Relaxed structures: I41/amd LuPO4(100) on R-3m NaLuS2(0001)

2 cells of LuPO4(100) on 6 of NaLuS2(0001), with [010] along [1-100]; the film is strained by −0.2% and −1.9% in the plane and +0.9% along its normal. The learned potential PET-MAD placed the film on the substrate, for up to three pairs of terminations. DFT then relaxed up to 6 Å on each side of the interface, with the rest of the substrate held and the rest of the film rigid, and the same atoms of each slab alone.

The interface (42 Lu, 18 Na, 96 O, 24 P and 36 S atoms), relaxed in r2SCAN+rVV10:
216
Lattice="-5.7972 -3.347 0 5.7972 -10.0411 0 0 0 53.76" pbc="T T F"
Na 1.907 -10.055 6.958
Na -0.026 -6.708 6.958
Na -1.958 -3.361 6.958
S 1.935 -7.807 8.328
S 0.003 -4.46 8.328
S -1.93 -1.113 8.328
S -0.007 -11.159 8.369
S -1.94 -7.812 8.369
S -3.872 -4.465 8.369
Lu 3.878 -8.919 9.826
Lu 1.946 -5.572 9.826
Lu 0.013 -2.224 9.826
Lu 1.908 -12.283 9.855
Lu -0.024 -8.936 9.855
Lu -1.957 -5.589 9.855
S 1.944 -10.032 11.323
S 0.012 -6.685 11.323
S 3.851 -6.701 11.329
S 1.918 -3.354 11.329
S -1.921 -3.338 11.323
S -0.014 -0.007 11.329
Na 0 -11.157 13.104
Na -1.932 -7.81 13.104
Na 1.932 -7.81 13.104
Na -3.865 -4.463 13.104
Na 0 -4.463 13.104
Na -1.932 -1.116 13.104
S 0 -8.925 14.896
S 3.865 -8.925 14.896
S -1.932 -5.578 14.896
S 1.932 -5.578 14.896
S -3.865 -2.231 14.896
S 0 -2.231 14.896
Lu 1.932 -10.041 16.374
Lu 0 -6.694 16.374
Lu 3.865 -6.694 16.374
Lu -1.932 -3.347 16.374
Lu 1.932 -3.347 16.374
Lu 0 0 16.374
S 0 -11.157 17.852
S -1.932 -7.81 17.852
S 1.932 -7.81 17.852
S -3.865 -4.463 17.852
S 0 -4.463 17.852
S -1.932 -1.116 17.852
Na 0 -8.925 19.643
Na 3.865 -8.925 19.643
Na -1.932 -5.578 19.643
Na 1.932 -5.578 19.643
Na -3.865 -2.231 19.643
Na 0 -2.231 19.643
S -1.911 -10.055 21.416
S -3.861 -6.676 21.427
S 0.016 -6.688 21.416
S 1.933 -10.071 21.455
S -5.775 -3.344 21.459
S -1.961 -3.348 21.47
Lu -0.005 -11.183 22.947
Lu -1.946 -7.828 22.86
Lu 1.971 -7.81 22.879
Lu 0.023 -4.442 22.892
Lu -1.91 -1.106 22.949
Lu -3.892 -4.468 22.962
S -0.023 -8.915 24.305
S -1.918 -5.634 24.334
S 3.885 -8.922 24.368
S 1.964 -5.571 24.424
S 0.003 -2.232 24.359
S 1.93 -12.253 24.559
Na 0.021 -6.737 25.659
Na 1.886 -9.798 25.842
Na -1.856 -3.51 25.833
O 0.12 -10.174 27.41
O 2.665 -8.025 27.423
O -2.793 -5.109 27.451
O -0.248 -3.003 27.452
O 0.089 -7.816 28.428
O 2.695 -10.338 28.485
P -0.4 -9.29 28.515
O -1.926 -9.033 28.539
P 3.2 -8.87 28.55
O -0.206 -5.332 28.511
Lu 0.996 -11.769 28.635
O 4.722 -9.13 28.572
P -3.317 -4.27 28.586
O 1.816 -4.112 28.564
O -4.839 -4.013 28.592
P 0.291 -3.863 28.563
O -2.799 -2.811 28.556
Lu -1.922 -6.737 28.667
Lu 1.811 -6.402 28.65
Lu -1.104 -1.383 28.669
O 0.068 -10.021 29.809
O 2.735 -8.116 29.829
O -0.16 -3.108 29.846
O -2.858 -5.044 29.854
O 1.275 -12.213 30.789
O -1.612 -7.199 30.789
O 1.514 -5.947 30.79
O -1.388 -0.927 30.793
Lu 0.306 -10.531 31.981
P 3.94 -10.132 31.995
O 2.424 -9.911 32.003
O -1.7 -9.46 31.979
O 4.497 -8.703 31.982
O 0.372 -8.251 32.006
P -1.144 -8.032 31.993
Lu 2.49 -7.63 31.993
Lu -2.595 -5.513 32.001
P 1.042 -5.113 31.993
O -0.475 -4.895 32.005
O -4.605 -4.437 31.983
O 1.599 -3.685 31.985
O -2.531 -3.23 31.999
P -4.048 -3.009 31.99
Lu -0.411 -2.612 31.995
O 1.268 -12.247 33.199
O -1.631 -7.226 33.199
O 1.529 -5.917 33.2
O -1.37 -0.896 33.2
O 0.077 -10.102 34.172
O 2.715 -8.064 34.172
O -2.822 -5.082 34.172
O -0.183 -3.043 34.172
Lu 1.036 -11.804 35.378
O 2.658 -10.293 35.379
P -0.413 -9.299 35.378
O -1.927 -9.077 35.379
O 4.719 -9.086 35.378
P 3.204 -8.868 35.378
O 0.133 -7.873 35.377
Lu -1.863 -6.783 35.378
Lu 1.754 -6.365 35.379
O -0.24 -5.273 35.379
P -3.311 -4.278 35.378
O -4.826 -4.057 35.379
O 1.82 -4.066 35.378
P 0.306 -3.848 35.378
O -2.766 -2.853 35.377
Lu -1.144 -1.344 35.379
O 0.079 -10.101 36.584
O 2.717 -8.063 36.584
O -2.82 -5.08 36.584
O -0.182 -3.042 36.584
O 1.266 -12.248 37.557
O -1.632 -7.227 37.557
O 1.526 -5.919 37.557
O -1.372 -0.898 37.557
Lu 0.305 -10.549 38.763
P 3.935 -10.135 38.763
O 2.421 -9.914 38.763
O -1.69 -9.457 38.763
O 4.481 -8.71 38.762
O 0.371 -8.249 38.763
P -1.144 -8.032 38.762
Lu 2.485 -7.62 38.763
Lu -2.594 -5.528 38.763
P 1.037 -5.115 38.763
O -0.478 -4.894 38.763
O -4.588 -4.436 38.763
O 1.582 -3.69 38.762
O -2.528 -3.229 38.763
P -4.042 -3.011 38.762
Lu -0.413 -2.6 38.763
O 1.268 -12.247 39.968
O -1.631 -7.226 39.968
O 1.529 -5.917 39.969
O -1.37 -0.896 39.969
O 0.077 -10.102 40.941
O 2.715 -8.064 40.941
O -2.822 -5.082 40.941
O -0.183 -3.043 40.941
O -1.917 -9.09 42.147
O 4.708 -9.078 42.148
O -4.816 -4.069 42.147
O 1.81 -4.057 42.148
Lu 1.044 -11.823 42.173
O 2.637 -10.285 42.161
P -0.404 -9.306 42.153
P 3.195 -8.862 42.152
O 0.153 -7.883 42.161
Lu -1.854 -6.803 42.173
Lu 1.749 -6.343 42.173
O -0.261 -5.264 42.161
P -3.303 -4.286 42.153
P 0.296 -3.841 42.152
O -2.746 -2.862 42.161
Lu -1.15 -1.323 42.173
O 0.065 -10.126 43.359
O 2.726 -8.04 43.358
O -2.834 -5.106 43.359
O -0.173 -3.02 43.358
O 1.318 -12.31 44.357
O -1.581 -7.29 44.357
O 1.475 -5.863 44.357
O -1.424 -0.843 44.357
Lu 0.341 -10.606 45.506
Lu 2.452 -7.567 45.507
Lu -2.558 -5.586 45.506
Lu -0.447 -2.546 45.507
P 3.935 -10.139 45.656
O 2.415 -9.863 45.659
O -1.665 -9.491 45.669
O 4.454 -8.683 45.668
O 0.375 -8.31 45.663
P -1.145 -8.035 45.656
P 1.037 -5.118 45.656
O -0.484 -4.842 45.659
O -4.563 -4.47 45.669
O 1.556 -3.663 45.668
O -2.523 -3.289 45.663
P -4.044 -3.015 45.656
O 1.251 -12.182 46.774
O -1.648 -7.162 46.774
O 1.537 -5.99 46.775
O -1.362 -0.97 46.775

The strained slab of I41/amd LuPO4(100) alone (24 Lu, 96 O and 24 P atoms), relaxed in r2SCAN+rVV10:
144
Lattice="-5.7972 -3.347 0 5.7972 -10.0411 0 0 0 33.6" pbc="T T F"
O 0.108 -10.181 7.141
O 2.715 -7.997 7.141
O -2.791 -5.16 7.141
O -0.184 -2.976 7.141
O 2.704 -10.336 8.242
O 4.744 -9.157 8.248
O -1.921 -9.02 8.248
O 0.119 -7.841 8.242
O -0.195 -5.316 8.242
O 1.845 -4.137 8.248
O -4.82 -4 8.248
O -2.78 -2.82 8.242
P -0.397 -9.303 8.255
P 3.219 -8.874 8.255
P -3.296 -4.283 8.255
P 0.321 -3.854 8.255
Lu 1.017 -11.752 8.4
Lu -1.882 -6.732 8.4
Lu 1.806 -6.425 8.4
Lu -1.093 -1.404 8.4
O 0.045 -10.059 9.549
O 2.777 -8.119 9.549
O -2.854 -5.038 9.549
O -0.121 -3.098 9.549
O 1.289 -12.223 10.523
O -1.609 -7.203 10.523
O 1.534 -5.953 10.523
O -1.364 -0.932 10.523
Lu 0.317 -10.536 11.716
P 3.956 -10.139 11.723
O 2.439 -9.92 11.728
O -1.688 -9.465 11.716
O 4.512 -8.71 11.716
O 0.385 -8.256 11.727
P -1.132 -8.037 11.723
Lu 2.506 -7.64 11.716
Lu -2.581 -5.516 11.716
P 1.058 -5.118 11.724
O -0.459 -4.899 11.728
O -4.587 -4.445 11.716
O 1.614 -3.69 11.716
O -2.514 -3.236 11.727
P -4.031 -3.017 11.723
Lu -0.392 -2.619 11.716
O 1.282 -12.252 12.929
O -1.617 -7.232 12.929
O 1.543 -5.923 12.93
O -1.356 -0.902 12.93
O 0.091 -10.108 13.902
O 2.73 -8.069 13.902
O -2.807 -5.087 13.902
O -0.169 -3.049 13.902
Lu 1.051 -11.809 15.108
O 2.673 -10.299 15.108
P -0.398 -9.304 15.108
O -1.913 -9.083 15.108
O 4.733 -9.092 15.108
P 3.219 -8.874 15.107
O 0.148 -7.879 15.107
Lu -1.848 -6.789 15.108
Lu 1.769 -6.37 15.108
O -0.226 -5.278 15.108
P -3.297 -4.284 15.108
O -4.811 -4.062 15.108
O 1.835 -4.071 15.108
P 0.32 -3.854 15.107
O -2.751 -2.858 15.107
Lu -1.13 -1.35 15.108
O 0.094 -10.106 16.314
O 2.731 -8.068 16.313
O -2.805 -5.086 16.314
O -0.167 -3.048 16.313
O 1.281 -12.253 17.287
O -1.618 -7.233 17.287
O 1.541 -5.924 17.286
O -1.358 -0.904 17.286
Lu 0.32 -10.554 18.492
P 3.95 -10.141 18.492
O 2.435 -9.92 18.493
O -1.675 -9.462 18.493
O 4.495 -8.716 18.491
O 0.385 -8.255 18.492
P -1.129 -8.037 18.492
Lu 2.5 -7.626 18.492
Lu -2.579 -5.534 18.492
P 1.051 -5.12 18.492
O -0.463 -4.899 18.493
O -4.574 -4.442 18.493
O 1.597 -3.695 18.491
O -2.513 -3.234 18.492
P -4.028 -3.017 18.492
Lu -0.399 -2.605 18.492
O 1.282 -12.252 19.698
O -1.617 -7.232 19.698
O 1.543 -5.923 19.698
O -1.356 -0.902 19.698
O 0.091 -10.108 20.671
O 2.73 -8.069 20.671
O -2.807 -5.087 20.671
O -0.169 -3.049 20.671
Lu 1.059 -11.829 21.903
O 2.652 -10.291 21.891
P -0.389 -9.312 21.882
O -1.903 -9.095 21.877
O 4.723 -9.083 21.878
P 3.209 -8.867 21.882
O 0.167 -7.888 21.891
Lu -1.84 -6.808 21.903
Lu 1.763 -6.349 21.903
O -0.247 -5.27 21.891
P -3.288 -4.291 21.882
O -4.801 -4.075 21.877
O 1.824 -4.063 21.878
P 0.31 -3.847 21.882
O -2.731 -2.868 21.891
Lu -1.136 -1.328 21.903
O 0.079 -10.132 23.089
O 2.74 -8.046 23.088
O -2.82 -5.112 23.089
O -0.158 -3.026 23.088
O 1.332 -12.316 24.086
O -1.566 -7.295 24.086
O 1.489 -5.869 24.086
O -1.409 -0.848 24.086
Lu 0.355 -10.612 25.236
Lu 2.466 -7.572 25.236
Lu -2.543 -5.591 25.236
Lu -0.432 -2.552 25.236
P 3.95 -10.145 25.385
O 2.429 -9.869 25.389
O -1.65 -9.496 25.398
O 4.469 -8.689 25.398
O 0.39 -8.315 25.393
P -1.131 -8.041 25.386
P 1.051 -5.124 25.385
O -0.469 -4.848 25.389
O -4.549 -4.476 25.398
O 1.57 -3.668 25.398
O -2.509 -3.295 25.393
P -4.03 -3.02 25.386
O 1.265 -12.188 26.504
O -1.633 -7.168 26.504
O 1.551 -5.996 26.505
O -1.347 -0.975 26.505
